Relaxed structures: I4/mmm Bi2O2Se(103) on F-43m InP(110)

3 cells of Bi2O2Se(103) on 4 of InP(110), with [33-1] along [1-1-1]; the film is strained by +1.0% and −1.4% in the plane and +0.7% along its normal. The learned potential PET-MAD placed the film on the substrate, for up to three pairs of terminations. DFT then relaxed up to 6 Å on each side of the interface, with the rest of the substrate held and the rest of the film rigid, and the same atoms of each slab alone.

The interface (48 Bi, 44 In, 48 O, 44 P and 24 Se atoms), relaxed in r2SCAN+rVV10:
208
Lattice="8.3241 5.886 0 -8.3241 5.886 0 0 0 57.6" pbc="T T F"
P -2.083 4.235 6.639
P 2.079 4.235 6.639
P -2.083 10.121 6.639
P 2.079 10.121 6.639
In -4.165 5.468 7.3
In -0.003 5.468 7.3
In 4.159 5.468 7.3
In -0.003 11.354 7.3
In -2.079 2.93 8.859
In 2.084 2.93 8.859
In -2.079 8.816 8.859
In 2.084 8.816 8.859
P 0.002 1.466 8.959
P -4.16 7.352 8.959
P 0.002 7.352 8.959
P 4.164 7.352 8.959
P -2.08 4.383 10.993
P 2.082 4.383 10.993
P -2.08 10.269 10.993
P 2.082 10.269 10.993
In -4.16 5.865 11.053
In 0.002 5.865 11.053
In 4.164 5.865 11.053
In 0.002 11.752 11.053
P 0 1.472 13.099
In -2.081 2.943 13.099
In 2.081 2.943 13.099
P -4.162 7.357 13.099
P 0 7.358 13.099
P 4.162 7.357 13.099
In -2.081 8.829 13.099
In 2.081 8.829 13.099
In 0 0 15.18
P -6.243 4.414 15.18
P -2.081 4.415 15.18
P 2.081 4.415 15.18
P 6.243 4.414 15.18
In -4.162 5.886 15.18
In 0 5.886 15.18
In 4.162 5.886 15.18
P 0 1.472 17.261
In -2.081 2.943 17.261
In 2.081 2.943 17.261
P -4.162 7.357 17.261
P 0 7.358 17.261
P 4.162 7.357 17.261
In -2.081 8.829 17.261
In 2.081 8.829 17.261
In 0 0 19.342
P -6.243 4.414 19.342
P -2.081 4.415 19.342
P 2.081 4.415 19.342
P 6.243 4.414 19.342
In -4.162 5.886 19.342
In 0 5.886 19.342
In 4.162 5.886 19.342
P 0 1.472 21.423
In -2.081 2.943 21.423
In 2.081 2.943 21.423
P -4.162 7.357 21.423
P 0 7.358 21.423
P 4.162 7.357 21.423
In -2.081 8.829 21.423
In 2.081 8.829 21.423
P 2.088 4.475 23.441
In 0.003 11.712 23.446
P -2.095 4.412 23.488
P 6.23 4.416 23.497
In -4.157 5.87 23.479
In -0.02 5.908 23.528
In 4.168 5.931 23.556
P 2.095 10.254 23.566
P -0.067 1.596 25.354
In 2.12 2.843 25.361
P -4.062 7.408 25.501
In -2.21 2.954 25.571
In -2.005 8.914 25.63
P 0 7.337 25.666
In 2.075 8.793 25.706
P 4.11 7.266 25.766
In 0.054 0.224 27.407
P 2.054 4.123 27.499
In -0.041 5.526 27.454
In -4.116 5.911 27.533
P -6.266 4.611 27.624
P -2.188 4.247 27.728
P -1.895 10.384 27.702
In 4.142 5.539 27.75
O 0.23 1.39 29.229
O 0.183 5.609 29.601
Bi 1.592 2.982 29.909
Se -4.436 7.218 29.875
O 0.361 8.89 29.928
Bi 1.638 10.589 30.3
Bi -1.792 1.323 30.389
Se 3.924 5.366 30.431
Bi -1.821 9.235 30.371
Bi -1.896 5.152 30.519
Se -4.39 3.265 30.712
Bi 1.123 7.037 30.926
O 7.355 5.267 31.143
O -0.931 3.285 31.185
O -0.999 7.129 31.428
O 6.112 7.221 32.599
O -2.251 9.194 32.714
O -2.262 5.211 32.782
Se 1.302 1.391 33.304
Bi 3.768 3.316 33.284
Bi -4.521 5.137 33.266
Bi 3.861 7.242 33.252
Bi -1.182 3.238 33.441
Bi 7.03 5.206 33.425
Se 1.26 5.253 33.38
Se 1.267 9.202 33.386
Bi -1.416 7.214 33.612
O -3.589 3.258 34.107
O 4.758 5.263 34.078
O -3.623 7.244 34.06
O 3.455 3.291 35.496
O -4.869 5.253 35.496
O 3.455 7.215 35.496
Bi 1.196 3.279 36.062
Bi -7.128 5.241 36.062
Bi 1.196 7.203 36.062
Se -1.377 1.337 36.202
Se -1.377 5.261 36.202
Se -1.377 9.185 36.202
Bi -3.953 3.293 36.34
Bi 4.371 5.255 36.34
Bi -3.953 7.217 36.34
O 2.115 5.253 36.908
O -6.209 7.215 36.908
O 2.115 9.177 36.908
O 0.813 3.291 38.328
O 0.813 7.215 38.328
O 0.813 11.139 38.328
Bi -1.446 3.279 38.894
Bi 6.878 5.241 38.894
Bi -1.446 7.203 38.894
Se 4.305 3.299 39.034
Se -4.019 5.261 39.034
Se 4.305 7.223 39.034
Bi 1.728 1.331 39.172
Bi 1.728 5.255 39.172
Bi 1.728 9.179 39.172
O -0.527 1.329 39.74
O -0.527 5.253 39.74
O -0.527 9.177 39.74
O -1.829 3.291 41.161
O 6.495 5.253 41.161
O -1.829 7.215 41.161
Bi -4.088 3.279 41.727
Bi 4.236 5.241 41.727
Bi -4.088 7.203 41.727
Se 1.663 3.299 41.866
Se -6.661 5.261 41.866
Se 1.663 7.223 41.866
Bi -0.914 1.331 42.005
Bi -0.914 5.255 42.005
Bi -0.914 9.179 42.005
O -3.169 5.253 42.573
O 5.155 7.215 42.573
O -3.169 9.177 42.573
O -4.471 3.291 43.993
O 3.853 5.253 43.993
O -4.471 7.215 43.993
Bi 1.594 1.317 44.559
Bi 1.594 5.241 44.559
Bi 1.594 9.165 44.559
Se -0.979 3.299 44.699
Se 7.345 5.261 44.699
Se -0.979 7.223 44.699
Bi -3.556 5.255 44.837
Bi 4.768 7.217 44.837
Bi -3.556 9.179 44.837
O 2.513 3.291 45.405
O -5.811 5.253 45.405
O 2.513 7.215 45.405
O 1.174 1.316 46.789
O 1.174 5.24 46.789
O 1.174 9.164 46.789
Bi -1.021 1.274 47.296
Bi -1.021 5.198 47.296
Bi -1.021 9.122 47.296
Se -3.602 3.389 47.583
Se 4.722 5.351 47.583
Se -3.602 7.313 47.583
Bi 2.106 3.26 47.765
Bi -6.218 5.222 47.765
Bi 2.106 7.184 47.765
O -0.168 3.254 48.206
O -0.168 7.178 48.206
O -0.168 11.102 48.206
O -1.379 1.26 49.6
O -1.379 5.184 49.6
O -1.379 9.108 49.6
Bi -3.551 4.931 50.126
Se 1.979 5.24 50.138
Bi 4.773 6.893 50.126
Se -6.345 7.202 50.138
Bi -3.551 8.855 50.126
Se 1.979 9.164 50.138
Bi -0.465 3.196 50.407
Bi -0.465 7.12 50.407
Bi -0.465 11.044 50.407
O -2.662 3.192 50.975
O 5.662 5.154 50.975
O -2.662 7.116 50.975

The strained slab of I4/mmm Bi2O2Se(103) alone (48 Bi, 48 O and 24 Se atoms), relaxed in r2SCAN+rVV10:
120
Lattice="8.3241 5.886 0 -8.3241 5.886 0 0 0 34.56" pbc="T T F"
O 0.287 1.212 6.727
O 0.287 5.135 6.726
O 0.287 9.059 6.726
Bi -1.926 5.144 7.314
Bi 6.397 7.106 7.314
Bi -1.926 9.068 7.314
Bi 1.168 2.925 7.582
Se -4.32 3.278 7.586
Se 4.005 5.24 7.587
Bi 1.168 6.848 7.582
Se -4.319 7.202 7.587
Bi 1.167 10.772 7.582
O -0.989 3.216 8.129
O -0.99 7.14 8.129
O -0.99 11.065 8.129
O -2.201 5.215 9.509
O 6.123 7.177 9.508
O -2.201 9.139 9.509
Bi 3.846 3.252 9.973
Bi -4.478 5.214 9.973
Bi 3.847 7.177 9.973
Se 1.24 1.451 10.124
Se 1.24 5.375 10.124
Se 1.241 9.299 10.124
Bi -1.36 3.226 10.414
Bi 6.964 5.188 10.414
Bi -1.36 7.151 10.414
O -3.541 3.276 10.94
O 4.783 5.238 10.939
O -3.541 7.2 10.939
O 3.443 3.286 12.325
O -4.881 5.248 12.325
O 3.443 7.21 12.325
Bi 1.184 3.273 12.891
Bi -7.14 5.235 12.891
Bi 1.184 7.197 12.891
Se -1.389 1.332 13.031
Se -1.389 5.256 13.031
Se -1.389 9.18 13.031
Bi -3.966 3.288 13.169
Bi 4.359 5.25 13.169
Bi -3.966 7.212 13.169
O 2.103 5.247 13.737
O -6.221 7.21 13.737
O 2.103 9.171 13.737
O 0.801 3.286 15.158
O 0.801 7.21 15.158
O 0.801 11.134 15.158
Bi -1.458 3.273 15.724
Bi 6.866 5.235 15.724
Bi -1.458 7.197 15.724
Se 4.293 3.294 15.864
Se -4.031 5.256 15.864
Se 4.293 7.218 15.864
Bi 1.716 1.326 16.002
Bi 1.716 5.25 16.002
Bi 1.716 9.174 16.002
O -0.539 1.323 16.57
O -0.539 5.247 16.57
O -0.539 9.171 16.57
O -1.841 3.286 17.99
O 6.483 5.248 17.99
O -1.841 7.21 17.99
Bi -4.1 3.273 18.556
Bi 4.224 5.235 18.556
Bi -4.1 7.197 18.556
Se 1.651 3.294 18.696
Se -6.673 5.256 18.696
Se 1.651 7.218 18.696
Bi -0.926 1.326 18.834
Bi -0.926 5.25 18.834
Bi -0.926 9.174 18.834
O -3.181 5.247 19.402
O 5.143 7.21 19.402
O -3.181 9.171 19.402
O -4.484 3.286 20.822
O 3.841 5.248 20.822
O -4.484 7.21 20.822
Bi 1.582 1.311 21.388
Bi 1.582 5.235 21.388
Bi 1.582 9.159 21.388
Se -0.991 3.294 21.528
Se 7.333 5.256 21.528
Se -0.991 7.218 21.528
Bi -3.568 5.25 21.666
Bi 4.756 7.212 21.666
Bi -3.568 9.174 21.666
O 2.501 3.285 22.235
O -5.824 5.247 22.235
O 2.501 7.21 22.235
O 1.161 1.311 23.619
O 1.161 5.235 23.619
O 1.161 9.159 23.619
Bi -1.034 1.269 24.126
Bi -1.034 5.193 24.126
Bi -1.033 9.117 24.126
Se -3.614 3.384 24.413
Se 4.71 5.346 24.413
Se -3.614 7.308 24.413
Bi 2.094 3.255 24.594
Bi -6.231 5.216 24.594
Bi 2.094 7.179 24.594
O -0.18 3.249 25.035
O -0.18 7.173 25.035
O -0.18 11.097 25.035
O -1.391 1.255 26.429
O -1.391 5.179 26.429
O -1.391 9.103 26.429
Bi -3.563 4.926 26.955
Se 1.967 5.235 26.967
Bi 4.761 6.888 26.955
Se -6.357 7.197 26.967
Bi -3.563 8.85 26.955
Se 1.967 9.159 26.967
Bi -0.477 3.191 27.236
Bi -0.477 7.115 27.236
Bi -0.478 11.039 27.236
O -2.675 3.186 27.804
O 5.649 5.148 27.804
O -2.675 7.11 27.804
